Relaxed point defects in Zn4Se3S (P-43m)

Each is one defect in a periodic cell, named by the atoms that it adds and removes. Nearby atoms may have rearranged, and its site needn't be the most stable one. Unless it was free, the lattice is the bulk crystal's, which may come from another functional.

One interstitial Cl atom (ClS6Se18Zn24, atomic moments summing to 0.7 μB), loosely relaxed in r2SCAN:
49
Lattice="-5.5974 -5.5974 5.5974 -5.5974 5.5974 5.5974 -5.5974 0 -11.1948" pbc="T T T"
Zn -6.959 1.369 -6.984
Zn -9.807 -1.324 -6.94
S -5.575 0.033 -5.661
Se -8.292 -2.693 -5.584
S -11.177 0.008 -5.586
Se -8.397 2.794 -5.615
Zn -12.517 -1.343 -4.224
Zn -6.872 -1.27 -4.231
Zn -9.817 1.382 -4.226
Zn -9.294 -3.784 -3.706
Se -2.916 0.001 -2.958
Se -5.574 -2.784 -2.796
Se -8.374 0.021 -2.802
Se -11.211 2.787 -2.801
Se -11.161 -2.69 -2.694
Se -13.968 -0.045 -2.719
Zn -4.19 -1.383 -1.396
Zn -6.937 1.36 -1.367
Zn -9.809 4.256 -1.399
Zn -9.801 -1.255 -1.284
Zn -12.529 1.356 -1.317
S -5.576 -0.048 -0.061
Se -8.353 -2.741 0.023
Se -8.426 2.752 -0.029
S -11.204 0.018 0.07
Cl -15.778 -0.056 0.998
Zn -9.876 -4.165 1.273
Zn -4.2 1.265 1.271
Zn -12.591 -1.338 1.406
Zn -6.911 -1.337 1.378
Zn -9.817 1.362 1.399
Zn -7.007 4.161 1.353
Se -5.63 2.609 2.658
Se -11.19 -2.796 2.8
Se -5.563 -2.779 2.822
Se -8.402 -0.036 2.802
Se -2.758 -0.021 2.756
Se -13.696 0.049 3.112
Zn -7.111 -4.157 4.058
Zn -4.293 4.067 4.079
Zn -6.977 1.316 4.233
Zn -9.82 -1.384 4.257
Zn -12.324 1.448 4.47
S -6.311 5.048 4.861
Se -8.363 -2.803 5.614
Se -8.526 2.627 5.586
S -11.13 -0.089 5.722
Zn -7.086 4.083 6.902
Zn -9.835 1.267 7.077

One interstitial P atom (PS6Se18Zn24, charge -3), loosely relaxed in r2SCAN:
49
Lattice="-5.5974 -5.5974 5.5974 -5.5974 5.5974 5.5974 -5.5974 0 -11.1948" pbc="T T T"
Zn -6.844 -1.302 -9.737
Zn -6.897 1.38 -6.949
Zn -9.802 4.205 -6.938
Se -8.842 -2.404 -6.023
Se -8.336 2.826 -5.576
S -5.692 -0.069 -5.514
Zn -9.354 -4.232 -4.406
Zn -7.023 -1.771 -4.369
Zn -12.487 -1.377 -4.215
Zn -4.333 1.337 -4.201
Zn -9.795 1.367 -4.232
Se -11.122 -3.025 -3.028
Se -8.291 -0.094 -2.957
Se -13.971 -0.033 -2.792
Se -5.685 2.826 -2.803
Se -2.823 0.03 -2.72
Se -11.188 2.74 -2.749
Se -5.44 -2.654 -2.397
Zn -9.532 -1.785 -1.72
Zn -7.095 1.372 -1.401
Zn -12.429 1.193 -1.271
Zn -4.239 -1.184 -1.081
Zn -9.923 4.106 -1.142
S -10.792 -0.553 -0.406
Se -8.34 -3.009 0.01
S -16.694 -0.002 0.001
S -5.704 0.157 0.111
Se -8.496 2.648 0.161
P -12.508 1.452 0.974
Zn -7.147 -1.329 1.289
Zn -12.456 -1.037 1.251
Zn -10.201 1.159 1.285
Zn -4.258 1.509 1.359
Zn -7.061 4.208 1.396
Se -5.737 -2.74 2.675
Se -2.819 0.146 2.718
Se -8.534 0.024 2.8
Se -5.656 2.83 2.851
Se -14.091 -0.219 3.096
Zn -4.599 -1.003 4
Zn -6.876 -4.241 4.242
Zn -9.874 -1.415 4.231
Zn -12.456 1.248 4.213
Zn -7.172 1.477 4.226
Se -8.357 -2.776 5.562
S -5.782 0.192 5.591
S -11.162 -0.097 5.692
Se -8.384 2.903 5.762
Zn -9.834 1.366 7.018

One interstitial P atom (PS6Se18Zn24, charge -1), loosely relaxed in r2SCAN:
49
Lattice="-5.5974 -5.5974 5.5974 -5.5974 5.5974 5.5974 -5.5974 0 -11.1948" pbc="T T T"
Se -8.346 -0.064 -8.433
Zn -6.884 1.262 -7.056
Zn -9.783 -1.324 -6.922
Zn -9.627 4.062 -6.802
S -5.586 -0.089 -5.689
S -11.145 0.01 -5.561
Se -8.35 -2.775 -5.547
Se -8.174 2.598 -5.523
P -10.74 5.188 -5.132
Zn -9.778 -4.191 -4.165
Zn -6.867 -1.388 -4.195
Zn -12.529 -1.299 -4.196
Zn -9.75 1.315 -4.187
Zn -12.382 4.037 -4.009
Se -3.044 0.088 -3.079
Se -11.164 -2.749 -2.769
Se -8.304 -0.031 -2.754
Se -13.975 -0.033 -2.698
Se -11.078 2.572 -2.58
Zn -9.812 -1.32 -1.335
Zn -4.033 -1.321 -1.329
Zn -6.895 1.372 -1.344
Zn -9.712 4.155 -1.321
Zn -12.554 1.262 -1.207
S -1.011 -0.173 -0.992
Se -8.369 -2.743 0.001
S -5.51 0.004 -0.04
S -11.149 -0.046 0.118
Se -8.28 2.773 0.086
Zn -10.005 -4.133 1.164
Zn -6.915 -1.265 1.326
Zn -4.176 1.332 1.345
Zn -12.55 -1.383 1.44
Zn -9.782 1.375 1.413
Zn -6.899 4.281 1.528
Se -5.55 -2.665 2.745
Se -11.15 -2.766 2.845
Se -8.35 0.02 2.842
Se -5.477 2.747 2.832
Se -13.91 0.014 2.899
Se -11.106 2.804 2.869
Zn -7.304 -3.829 3.88
Zn -9.853 -1.261 4.293
Zn -12.498 1.395 4.293
Zn -6.906 1.4 4.272
Se -8.437 -2.667 5.645
S -11.195 0.033 5.689
Se -8.343 2.735 5.711
Zn -9.803 1.333 7.048

One interstitial P atom (PS6Se18Zn24, charge +1, atomic moments summing to 1.2 μB), relaxed in r2SCAN:
49
Lattice="-5.5974 -5.5974 5.5974 -5.5974 5.5974 5.5974 -5.5974 0 -11.1948" pbc="T T T"
Se -8.476 0 -8.308
Zn -6.854 1.267 -7.004
Zn -9.859 -1.391 -6.882
Se -8.238 -2.713 -5.617
S -11.163 0.007 -5.58
S -5.524 -0.023 -5.629
Se -8.225 2.684 -5.578
Zn -12.469 -1.396 -4.286
Zn -4.254 1.397 -4.291
Zn -6.85 -1.301 -4.2
Zn -9.774 1.34 -4.247
Zn -9.42 -3.988 -3.961
Se -13.845 0.01 -2.853
Se -2.908 -0.027 -2.872
Se -11.136 -2.807 -2.799
Se -8.351 0.003 -2.79
Se -11.118 2.808 -2.816
Zn -15.063 -1.633 -1.592
Zn -9.791 -1.341 -1.35
Zn -12.444 1.36 -1.351
Zn -4.245 -1.372 -1.325
Zn -6.924 1.355 -1.343
Zn -9.759 4.218 -1.339
Se -8.37 -2.774 0.018
S -0.942 -0.053 -0.02
S -11.144 -0.006 0.023
S -5.587 -0.019 0.026
Se -8.363 2.763 0.025
P -15.759 -0.028 0.051
Zn -12.48 -1.369 1.379
Zn -6.941 -1.359 1.397
Zn -4.272 1.342 1.381
Zn -9.796 1.356 1.401
Zn -6.973 4.219 1.399
Zn -1.669 -1.634 1.613
Se -11.163 -2.813 2.818
Se -5.593 -2.824 2.847
Se -8.374 -0.004 2.836
Se -11.164 2.793 2.819
Se -5.599 2.791 2.841
Se -13.829 -0.026 2.921
Zn -7.313 -4.003 4.023
Zn -9.883 -1.305 4.243
Zn -12.473 1.411 4.331
Zn -6.954 1.35 4.286
Se -8.51 2.673 5.621
Se -8.496 -2.714 5.655
S -11.222 -0.029 5.664
Zn -9.885 1.262 7.029

One interstitial P atom (PS6Se18Zn24, charge +3), loosely relaxed in r2SCAN:
49
Lattice="-5.5974 -5.5974 5.5974 -5.5974 5.5974 5.5974 -5.5974 0 -11.1948" pbc="T T T"
Se -8.404 -0.047 -8.371
Zn -7.026 1.404 -7.014
S -5.492 0.159 -5.713
S -11.229 0.041 -5.558
Se -8.386 2.815 -5.604
Se -8.284 -2.891 -5.515
Zn -10.272 -4.363 -4.353
Zn -6.828 -0.961 -4.33
Zn -9.832 1.395 -4.266
P -8.001 -3.203 -3.22
Se -11.219 -2.781 -2.83
Se -2.867 -0.057 -2.82
Se -13.962 0.003 -2.759
Se -8.367 0.059 -2.813
Se -11.185 2.842 -2.831
Zn -9.745 -1.407 -1.401
Zn -12.406 1.27 -1.431
Zn -6.911 1.394 -1.344
Zn -9.907 4.204 -1.322
Zn -4.215 -1.249 -1.22
S -11.092 -0.056 -0.065
S -5.625 0.025 0.038
Se -8.389 2.839 -0.046
Se -8.331 -2.785 0.054
Zn -12.409 -1.434 1.237
Zn -9.724 1.274 1.252
Zn -9.791 -4.174 1.415
Zn -6.906 -1.327 1.445
Zn -4.234 1.36 1.387
Zn -6.969 4.168 1.424
Se -13.875 0.086 2.677
Se -11.268 2.706 2.699
Se -11.178 -2.776 2.809
Se -8.4 0.005 2.808
Se -5.602 2.753 2.813
Se -5.596 -2.825 2.864
Zn -7.052 -4.255 4.198
Zn -9.774 -1.407 4.236
Zn -4.393 -1.22 4.191
Zn -6.979 1.378 4.237
Zn -4.214 4.184 4.172
Zn -12.424 1.241 4.648
S -5.73 5.452 5.473
Se -8.392 -2.836 5.62
Se -8.487 2.748 5.574
S -11.083 -0.135 5.737
Zn -7.007 -1.335 6.933
Zn -7.064 4.166 6.925
Zn -9.807 1.359 7.053

One interstitial P atom (PS6Se18Zn24, charge -2, atomic moments summing to 0.6 μB), loosely relaxed in r2SCAN:
49
Lattice="-5.5974 -5.5974 5.5974 -5.5974 5.5974 5.5974 -5.5974 0 -11.1948" pbc="T T T"
Zn -6.92 1.313 -6.917
Se -8.393 2.708 -5.589
S -5.589 -0.054 -5.544
Se -9.246 -1.994 -5.35
Zn -9.388 -4.302 -4.374
Zn -12.357 -1.454 -4.303
Zn -9.847 1.227 -4.297
Zn -6.92 -1.468 -4.221
Zn -4.253 1.31 -4.171
Zn -12.39 4.259 -4.246
Se -11.15 -3.051 -2.858
Se -11.135 2.735 -2.846
Se -8.353 -0.015 -2.749
Se -2.774 -0.01 -2.717
Se -5.615 2.713 -2.714
Se -5.501 -2.697 -2.437
Zn -9.698 -1.663 -1.529
Zn -12.442 1.152 -1.474
Zn -15.356 -1.411 -1.378
Zn -7.074 1.372 -1.257
Zn -9.853 4.116 -1.274
Zn -4.218 -1.233 -1.128
S -11.058 -0.464 -0.166
Se -8.36 -2.947 0.041
S -16.625 0.009 -0.027
S -5.653 0.088 0.131
Se -8.521 2.707 0.163
P -12.751 1.951 0.58
Zn -10.375 1.361 1.274
Zn -12.51 -1.452 1.363
Zn -7.098 -1.329 1.361
Zn -4.203 1.452 1.355
Zn -7.018 4.199 1.383
Se -5.652 -2.816 2.668
Se -2.738 0.049 2.688
Se -8.58 0.057 2.72
Se -5.607 2.815 2.805
Se -13.936 -0.204 2.956
Zn -4.455 -1.125 3.889
Zn -7.189 1.472 4.129
Zn -6.852 -4.25 4.241
Zn -9.8 -1.399 4.216
Zn -12.483 1.271 4.278
S -5.82 0.178 5.452
Se -8.324 -2.811 5.552
S -11.154 -0.105 5.652
Se -8.369 2.88 5.698
Zn -9.786 1.318 6.944
Se -8.339 -0.112 8.302

One interstitial P atom (PS6Se18Zn24, atomic moments summing to 0.5 μB), loosely relaxed in r2SCAN:
49
Lattice="-5.5974 -5.5974 5.5974 -5.5974 5.5974 5.5974 -5.5974 0 -11.1948" pbc="T T T"
P -5.41 -0.128 -10.255
Se -8.446 -0.008 -8.291
Zn -9.856 -1.367 -6.883
Zn -6.998 1.402 -6.93
S -11.166 0.017 -5.565
S -5.627 0.01 -5.631
Se -8.449 2.842 -5.554
Se -8.365 -2.79 -5.54
Zn -12.48 -1.373 -4.256
Zn -4.301 1.405 -4.33
Zn -6.895 -1.361 -4.201
Zn -9.827 1.351 -4.167
Zn -9.633 -4.047 -3.94
Zn -12.597 4.025 -3.873
Se -2.888 0.011 -2.968
Se -13.875 0 -2.836
Se -8.355 -0.011 -2.786
Se -11.19 -2.696 -2.657
Se -11.152 2.612 -2.564
Zn -4.114 -1.365 -1.366
Zn -6.921 1.373 -1.374
Zn -9.801 -1.284 -1.282
Zn -9.801 4.218 -1.299
Zn -12.56 1.24 -1.184
S -5.548 -0.024 -0.098
Se -8.357 -2.765 0.019
Se -8.358 2.759 0.026
S -11.169 -0.035 0.15
Zn -6.932 -1.271 1.308
Zn -4.149 1.229 1.262
Zn -12.59 -1.352 1.447
Zn -9.781 1.366 1.427
Zn -6.936 4.216 1.358
Se -5.568 2.616 2.631
Se -5.52 -2.673 2.688
Se -11.175 -2.794 2.811
Se -8.355 -0.01 2.845
Se -11.132 2.802 2.839
Se -13.875 0.014 2.997
Zn -7.11 -4.006 3.868
Zn -4.068 4.005 3.883
Zn -9.808 -1.37 4.265
Zn -6.907 1.367 4.252
Zn -12.432 1.396 4.354
S -5.883 5.349 4.542
Se -8.33 -2.825 5.582
Se -8.3 2.815 5.638
S -11.109 -0.011 5.672
Zn -9.747 1.374 6.984

One interstitial P atom (PS6Se18Zn24, charge +2, atomic moments summing to 0.6 μB), relaxed in r2SCAN:
49
Lattice="-5.5974 -5.5974 5.5974 -5.5974 5.5974 5.5974 -5.5974 0 -11.1948" pbc="T T T"
Zn -7 1.404 -7.05
Se -8.386 -2.777 -5.696
S -5.56 0.101 -5.692
S -11.194 0.015 -5.588
Se -8.398 2.796 -5.637
Zn -9.994 -4.21 -4.48
Zn -6.957 -1.225 -4.437
Zn -9.817 1.365 -4.254
Zn -4.348 1.337 -4.117
Se -11.187 -2.812 -2.872
Se -11.151 2.857 -2.855
Se -2.899 -0.058 -2.784
Se -13.941 -0.02 -2.773
Se -8.347 0.004 -2.845
Se -5.66 2.842 -2.76
P -7.803 -3.473 -2.629
Zn -9.804 -1.379 -1.467
Zn -12.513 1.406 -1.436
Zn -6.998 1.375 -1.356
Zn -9.862 4.255 -1.361
Zn -4.273 -1.325 -1.229
Zn -6.942 -4.172 -0.537
S -11.152 -0.003 -0.121
S -5.649 0.034 0.026
Se -8.418 2.84 -0.024
Se -8.533 -2.623 0.305
Zn -12.413 -1.44 1.169
Zn -9.771 1.26 1.234
Zn -1.393 -1.355 1.337
Zn -4.232 1.382 1.359
Zn -6.903 -1.224 1.531
Zn -7.005 4.154 1.466
Se -13.99 -0.04 2.526
Se -11.195 2.775 2.637
Se -5.626 -2.802 2.836
Se -2.812 0.002 2.766
Se -5.604 2.759 2.822
Se -8.436 0.085 2.866
Zn -7.05 -4.238 4.208
Zn -9.835 -1.36 4.223
Zn -4.268 -1.306 4.209
Zn -6.955 1.395 4.298
S -5.682 5.551 5.49
Se -8.425 -2.789 5.582
Se -8.451 2.785 5.622
S -11.13 -0.086 5.783
Zn -6.97 -1.352 6.915
Zn -9.773 1.378 7.092
Zn -9.837 -1.371 9.791

One interstitial C atom (CS6Se18Zn24, charge +2), loosely relaxed in r2SCAN:
49
Lattice="-5.5974 -5.5974 5.5974 -5.5974 5.5974 5.5974 -5.5974 0 -11.1948" pbc="T T T"
Se -8.4 0.057 -8.336
Zn -9.797 -1.346 -6.875
Zn -6.861 1.346 -6.896
Se -8.32 -2.777 -5.575
S -11.158 0.007 -5.575
S -5.56 -0.027 -5.575
Se -8.311 2.765 -5.518
C -10.807 -5.249 -5.211
Zn -4.27 1.401 -4.278
Zn -12.455 -1.343 -4.211
Zn -6.908 -1.345 -4.175
Zn -9.806 1.325 -4.215
Zn -9.665 -4.12 -4.075
Zn -12.948 3.798 -3.74
Se -8.367 0.007 -2.78
Se -2.835 -0.01 -2.837
Se -13.908 0.052 -2.806
Se -11.156 -2.766 -2.729
Se -11.105 2.766 -2.718
Zn -14.933 -1.796 -1.764
Zn -6.961 1.397 -1.374
Zn -9.767 -1.333 -1.308
Zn -4.265 -1.349 -1.335
Zn -12.464 1.336 -1.258
Zn -9.759 4.262 -1.299
Se -8.36 -2.786 0.041
S -5.609 0.007 -0.025
Se -8.366 2.79 0.039
S -11.13 -0.009 0.06
Zn -4.244 1.293 1.299
Zn -6.932 4.245 1.337
Zn -12.477 -1.331 1.417
Zn -6.942 -1.313 1.361
Zn -9.79 1.372 1.411
Se -11.152 -2.793 2.832
Se -5.524 -2.739 2.782
Se -8.359 0.01 2.835
Se -5.586 2.75 2.765
Se -11.153 2.8 2.826
Se -13.919 0.002 2.86
Zn -7.386 -3.751 3.809
Zn -9.834 -1.314 4.252
Zn -6.922 1.324 4.269
Zn -12.526 1.413 4.269
S -6.108 5.107 5.08
S -11.199 0.002 5.608
Se -8.425 2.748 5.606
Se -8.41 -2.737 5.672
Zn -9.878 1.293 6.968

One interstitial C atom (CS6Se18Zn24, charge +4), loosely relaxed in r2SCAN:
49
Lattice="-5.5974 -5.5974 5.5974 -5.5974 5.5974 5.5974 -5.5974 0 -11.1948" pbc="T T T"
Se -8.375 -0.037 -8.399
Zn -7.002 1.363 -6.99
S -5.567 0.08 -5.642
Se -8.41 2.78 -5.644
Se -8.157 -3.017 -5.355
Zn -10.129 -4.284 -4.298
Zn -9.827 1.362 -4.308
Zn -6.953 -1.062 -4.24
Zn -4.23 1.363 -4.201
Se -11.142 2.85 -2.879
Se -11.266 -2.79 -2.829
Se -2.821 -0.038 -2.84
Se -8.422 0.091 -2.767
Se -5.55 2.773 -2.766
Zn -9.428 -1.791 -1.765
Zn -12.574 1.394 -1.643
Zn -6.891 1.359 -1.348
Zn -10.116 3.955 -1.065
Zn -3.971 -1.054 -1.043
Se -8.305 2.851 -0.032
Se -8.369 -2.796 0.076
S -5.614 0.021 0.06
S -11.53 0.367 0.345
Zn -12.574 -1.611 1.396
Zn -6.906 -1.365 1.414
C -12.584 1.417 1.396
Zn -9.542 1.391 1.396
Zn -4.213 1.399 1.399
Zn -6.889 4.217 1.43
Se -13.751 0.274 2.559
Se -11.432 2.584 2.559
Se -5.593 -2.852 2.83
Se -8.353 -0.04 2.842
Se -5.582 2.773 2.825
Zn -4.554 -1.065 3.967
Zn -7.025 -4.242 4.219
Zn -6.966 1.393 4.225
Zn -4.25 4.23 4.216
Zn -9.814 -1.371 4.259
Zn -12.492 1.325 4.523
S -5.672 5.54 5.522
Se -8.408 -2.824 5.591
S -5.633 0.024 5.622
Se -8.439 2.754 5.59
S -11.136 -0.056 5.663
Zn -7.012 -1.355 6.89
Zn -7.002 4.209 6.905
Zn -9.825 1.353 6.988
Se -8.413 -0.042 8.369

One interstitial C atom (CS6Se18Zn24), relaxed in r2SCAN:
49
Lattice="-5.5974 -5.5974 5.5974 -5.5974 5.5974 5.5974 -5.5974 0 -11.1948" pbc="T T T"
C -5.618 -0.082 -10.479
Se -8.394 0.011 -8.347
Zn -9.803 -1.348 -6.906
Zn -7.015 1.408 -6.912
S -11.183 0.02 -5.595
S -5.666 -0.018 -5.609
Se -8.488 -2.866 -5.526
Se -8.45 2.838 -5.529
Zn -4.331 1.402 -4.317
Zn -12.506 -1.353 -4.245
Zn -6.996 -1.406 -4.226
Zn -9.86 1.345 -4.185
Zn -10.005 -4.301 -4.145
Zn -12.362 4.212 -3.933
Se -2.875 0.032 -2.944
Se -5.579 -2.79 -2.78
Se -8.388 -0.002 -2.786
Se -11.231 -2.741 -2.707
Se -11.163 2.651 -2.594
Zn -4.14 -1.379 -1.368
Zn -6.957 1.386 -1.38
Zn -9.832 -1.322 -1.319
Zn -9.818 4.232 -1.31
Zn -12.618 1.296 -1.225
S -5.559 0.002 -0.096
Se -8.393 -2.768 0.014
Se -8.374 2.788 0.026
S -11.204 -0.023 0.083
Zn -6.951 -1.255 1.295
Zn -4.15 1.273 1.253
Zn -6.923 4.246 1.343
Zn -12.592 -1.324 1.444
Zn -9.828 1.37 1.39
Se -5.505 -2.636 2.659
Se -5.561 2.679 2.656
Se -11.196 -2.772 2.809
Se -8.372 0.028 2.816
Se -14.007 0.033 2.875
Zn -7.065 -3.952 3.837
Zn -4.067 4.028 3.961
Zn -9.812 -1.342 4.243
Zn -12.543 1.389 4.264
Zn -6.944 1.411 4.256
S -6.02 5.322 4.699
Se -8.329 -2.797 5.552
S -11.159 0.02 5.604
Se -8.286 2.866 5.667
Zn -9.774 1.405 6.906
Se -8.359 0.022 8.357

One interstitial C atom (CS6Se18Zn24, charge -2), loosely relaxed in r2SCAN:
49
Lattice="-5.5974 -5.5974 5.5974 -5.5974 5.5974 5.5974 -5.5974 0 -11.1948" pbc="T T T"
Se -8.301 -0.078 -8.458
Zn -6.917 1.307 -7.063
Zn -9.738 -1.32 -6.927
Zn -9.74 4.246 -6.526
S -5.622 -0.088 -5.689
S -11.142 0.004 -5.562
Se -8.424 -2.838 -5.516
Se -8.21 2.645 -5.516
C -10.905 5.224 -5.284
Zn -10.011 -4.498 -4.38
Zn -4.419 1.437 -4.423
Zn -6.91 -1.432 -4.216
Zn -12.528 -1.298 -4.157
Zn -9.755 1.317 -4.186
Zn -12.103 4.204 -4.111
Se -3.025 0.099 -3.064
Se -11.147 -2.814 -2.833
Se -8.308 -0.034 -2.751
Se -14.015 -0.049 -2.671
Se -11.073 2.609 -2.595
Zn -9.851 -1.356 -1.381
Zn -3.966 -1.302 -1.29
Zn -6.901 1.383 -1.334
Zn -9.703 4.173 -1.315
Zn -12.595 1.305 -1.244
S -0.993 -0.155 -0.923
Se -8.398 -2.746 -0.007
S -5.502 0.024 -0.031
S -11.168 -0.042 0.08
Se -8.273 2.792 0.104
Zn -6.926 -1.26 1.306
Zn -9.805 1.378 1.39
Zn -4.17 1.355 1.399
Zn -12.56 -1.364 1.452
Zn -6.863 4.292 1.583
Se -5.547 -2.637 2.729
Se -11.151 -2.755 2.846
Se -8.358 0.031 2.826
Se -13.967 0.029 2.854
Se -11.102 2.817 2.874
Se -5.45 2.782 2.886
Zn -7.257 -3.832 3.912
Zn -9.854 -1.242 4.297
Zn -12.534 1.396 4.259
Zn -6.905 1.417 4.27
Se -8.443 -2.644 5.648
S -11.213 0.051 5.677
Se -8.298 2.756 5.738
Zn -9.781 1.35 7.034

One interstitial C atom (CS6Se18Zn24, charge -1, atomic moments summing to 0.6 μB), loosely relaxed in r2SCAN:
49
Lattice="-5.5974 -5.5974 5.5974 -5.5974 5.5974 5.5974 -5.5974 0 -11.1948" pbc="T T T"
Se -8.282 -0.072 -8.455
Zn -6.917 1.324 -7.03
Zn -9.741 -1.32 -6.928
Zn -9.799 4.158 -6.595
S -5.613 -0.065 -5.657
S -11.15 0.005 -5.562
Se -8.414 -2.832 -5.529
Se -8.244 2.673 -5.505
C -10.854 5.266 -5.22
Zn -4.366 1.412 -4.373
Zn -9.91 -4.453 -4.315
Zn -6.924 -1.41 -4.217
Zn -12.524 -1.309 -4.151
Zn -9.764 1.31 -4.179
Zn -12.179 4.124 -4.171
Se -2.963 0.085 -2.984
Se -11.144 -2.825 -2.828
Se -8.32 -0.032 -2.751
Se -14.028 -0.056 -2.661
Se -11.084 2.641 -2.623
Zn -9.84 -1.37 -1.375
Zn -6.905 1.387 -1.351
Zn -4.09 -1.338 -1.328
Zn -12.585 1.312 -1.262
Zn -9.728 4.195 -1.313
S -0.854 -0.091 -0.84
Se -8.392 -2.759 0.004
S -5.519 0.036 -0.024
S -11.166 -0.036 0.058
Se -8.304 2.783 0.08
Zn -6.938 -1.26 1.3
Zn -12.539 -1.353 1.443
Zn -4.165 1.346 1.399
Zn -9.811 1.366 1.389
Zn -6.901 4.26 1.494
Se -5.536 -2.633 2.716
Se -11.149 -2.765 2.834
Se -8.361 0.028 2.826
Se -13.938 0.02 2.878
Se -11.128 2.808 2.851
Se -5.481 2.791 2.865
Zn -7.24 -3.785 3.92
Zn -9.862 -1.257 4.281
Zn -12.525 1.399 4.281
Zn -6.912 1.4 4.265
Se -8.448 -2.653 5.654
S -11.197 0.048 5.678
Se -8.318 2.779 5.692
Zn -9.772 1.354 7.033

One interstitial C atom (CS6Se18Zn24, charge +1, atomic moments summing to 0.7 μB), loosely relaxed in r2SCAN:
49
Lattice="-5.5974 -5.5974 5.5974 -5.5974 5.5974 5.5974 -5.5974 0 -11.1948" pbc="T T T"
C -5.589 -0.004 -10.481
Zn -6.896 -1.343 -9.592
Se -8.427 0.031 -8.335
Zn -9.822 -1.383 -6.907
Zn -6.966 1.362 -6.9
S -5.646 -0.052 -5.598
S -11.17 0.01 -5.601
Se -8.487 -2.879 -5.53
Se -8.388 2.798 -5.518
Zn -12.484 -1.356 -4.264
Zn -4.331 1.377 -4.306
Zn -7.007 -1.409 -4.221
Zn -9.857 1.342 -4.192
Zn -9.889 -4.288 -4.028
Se -13.924 0.032 -2.853
Se -2.875 -0.009 -2.904
Se -8.398 -0.001 -2.791
Se -11.23 -2.758 -2.716
Se -11.175 2.736 -2.688
Zn -4.212 -1.387 -1.355
Zn -6.971 1.379 -1.381
Zn -6.947 -4.185 -1.327
Zn -9.822 -1.326 -1.323
Zn -12.583 1.345 -1.263
Zn -9.812 4.212 -1.307
S -5.598 -0.011 -0.068
Se -8.41 -2.783 0.024
S -11.188 0.006 0.043
Se -8.374 2.782 0.028
Zn -6.975 -1.286 1.318
Zn -4.23 1.268 1.283
Zn -6.93 4.257 1.314
Zn -12.538 -1.315 1.408
Zn -9.82 1.367 1.39
Se -5.552 -2.704 2.708
Se -5.596 2.717 2.695
Se -11.196 -2.787 2.805
Se -8.377 0.024 2.828
Se -11.186 2.8 2.807
Se -13.96 -0.016 2.893
Zn -7.309 -3.849 3.807
Zn -9.852 -1.325 4.23
Zn -6.949 1.383 4.27
Se -8.41 -2.772 5.613
S -11.169 0.038 5.605
Se -8.308 2.874 5.641
Zn -9.786 1.398 6.91
Zn -9.464 -1.725 9.456
S -11.358 -0.139 10.319

One interstitial C atom (CS6Se18Zn24, charge +3, atomic moments summing to 0.6 μB), loosely relaxed in r2SCAN:
49
Lattice="-5.5974 -5.5974 5.5974 -5.5974 5.5974 5.5974 -5.5974 0 -11.1948" pbc="T T T"
Se -8.381 -0.041 -8.389
Zn -6.991 1.365 -6.984
S -5.554 0.078 -5.652
Se -8.408 2.784 -5.632
Se -8.256 -2.918 -5.428
Zn -10.072 -4.274 -4.302
Zn -6.925 -1.128 -4.266
Zn -9.843 1.364 -4.296
Zn -4.226 1.363 -4.211
Se -11.167 2.84 -2.873
Se -11.25 -2.789 -2.822
Se -2.822 -0.037 -2.832
Se -8.394 0.084 -2.798
Se -5.556 2.775 -2.77
Zn -9.42 -1.766 -1.753
Zn -12.597 1.425 -1.569
Zn -6.898 1.355 -1.341
Zn -4.123 -1.223 -1.22
Zn -10.011 4.065 -1.198
S -5.599 -0.006 0.029
Se -8.327 2.842 -0.038
Se -8.358 -2.79 0.081
S -11.539 0.376 0.367
Zn -12.594 -1.566 1.419
Zn -6.897 -1.343 1.425
C -12.616 1.436 1.43
Zn -9.598 1.431 1.431
Zn -4.22 1.366 1.385
Zn -6.909 4.221 1.411
Se -13.836 0.213 2.637
Se -11.361 2.68 2.664
Se -5.587 -2.843 2.833
Se -8.366 -0.033 2.836
Se -5.585 2.771 2.808
Zn -4.393 -1.231 4.12
Zn -7.019 -4.248 4.223
Zn -6.957 1.377 4.222
Zn -4.248 4.225 4.21
Zn -9.816 -1.374 4.263
Zn -12.506 1.324 4.469
S -5.659 5.546 5.527
Se -8.401 -2.823 5.603
S -5.614 0.005 5.607
Se -8.437 2.76 5.574
S -11.146 -0.047 5.654
Zn -6.995 -1.345 6.907
Zn -7.008 4.221 6.898
Zn -9.822 1.356 6.984
Se -8.4 -0.025 8.382

One interstitial O atom (OS6Se18Zn24, charge -2), relaxed in r2SCAN:
49
Lattice="-5.5974 -5.5974 5.5974 -5.5974 5.5974 5.5974 -5.5974 0 -11.1948" pbc="T T T"
Zn -6.908 1.339 -7.027
Se -8.393 -2.574 -5.602
S -5.572 0.009 -5.592
Se -8.393 2.578 -5.6
Zn -9.587 -4.452 -4.461
Zn -12.506 -1.442 -4.272
Zn -6.941 -1.28 -4.215
Zn -9.881 1.342 -4.172
Zn -4.28 1.423 -4.227
Zn -12.56 4.174 -4.198
Se -11.106 -2.877 -2.879
Se -2.838 0.008 -2.852
Se -8.378 0.013 -2.755
Se -11.277 2.72 -2.717
Zn -9.817 -1.421 -1.405
Zn -4.252 -1.343 -1.387
Zn -6.932 1.419 -1.387
Zn -9.88 4.16 -1.329
Zn -15.166 -1.138 -1.131
Zn -12.794 1.145 -1.143
Se -8.368 -2.785 0.034
O -13.988 0.021 -0.001
S -11.004 -0.019 0.002
S -5.596 0.023 -0.005
S -0.182 -0.019 -0.011
Se -8.363 2.792 0.045
Zn -12.813 -1.138 1.127
Zn -6.94 -1.343 1.375
Zn -9.77 1.342 1.389
Zn -4.264 1.414 1.384
Zn -6.919 4.217 1.401
Se -11.267 -2.72 2.727
Se -2.81 0.009 2.746
Se -5.586 -2.807 2.793
Se -8.347 0.01 2.844
Se -11.202 2.786 2.794
Se -5.517 2.883 2.863
Se -14.008 -0.021 3.007
Zn -7.017 -4.252 4.203
Zn -9.864 -1.381 4.187
Zn -4.251 -1.28 4.211
Zn -6.912 1.429 4.225
Zn -12.551 1.363 4.291
Se -8.431 -2.808 5.55
S -11.19 -0.018 5.592
S -5.621 0.01 5.588
Se -8.424 2.818 5.562
Zn -9.835 1.362 6.899
Se -8.378 -0.022 8.182
